Relaxed surfaces of CuAlO2 (R-3m)

Miller indices refer to the conventional cell with roughly a = 2.9 Å, c = 16.9 Å. A slab's termination, or an adsorbate's site, needn't be the most stable one. Unless it was free, the lattice is the bulk crystal's, which may come from another functional.

A (0001) slab with Cu2O2 beyond the crystal's formula (Al4Cu6O10, net moment 0.1 μB), relaxed in r2SCAN:
20
Lattice="2.8449 0 0 0 4.9275 0 0 0 29.1568" pbc="T T F"
O 0 1.879 7.823
Cu 1.422 2.57 8.77
Cu 0 0.439 8.976
O 1.422 2.483 10.794
O 0 4.91 10.794
Al 0 3.284 11.746
Al 1.422 0.828 11.756
O 0 1.642 12.722
O 1.422 4.115 12.728
Cu 0 1.637 14.577
Cu 1.422 4.111 14.579
O 0 1.633 16.428
O 1.422 4.106 16.435
Al 1.422 2.464 17.411
Al 0 4.921 17.401
O 1.422 0.839 18.363
O 0 3.266 18.362
Cu 1.422 0.382 20.181
Cu 0 3.179 20.387
O 1.422 3.87 21.334

A (0001) slab with AlO2 beyond the crystal's formula (Al3Cu2O6, net moment 1 μB), relaxed in r2SCAN:
11
Lattice="2.8449 0 0 -1.4225 2.4638 0 0 0 27.3615" pbc="T T F"
O 0 0 7.175
Al 1.422 0.821 7.935
O 0 1.643 9.073
Cu 0 1.643 10.845
O 0 1.643 12.716
Al 0 0 13.681
O 1.422 0.821 14.645
Cu 1.422 0.821 16.517
O 1.422 0.821 18.288
Al 0 1.643 19.426
O 0 0 20.187
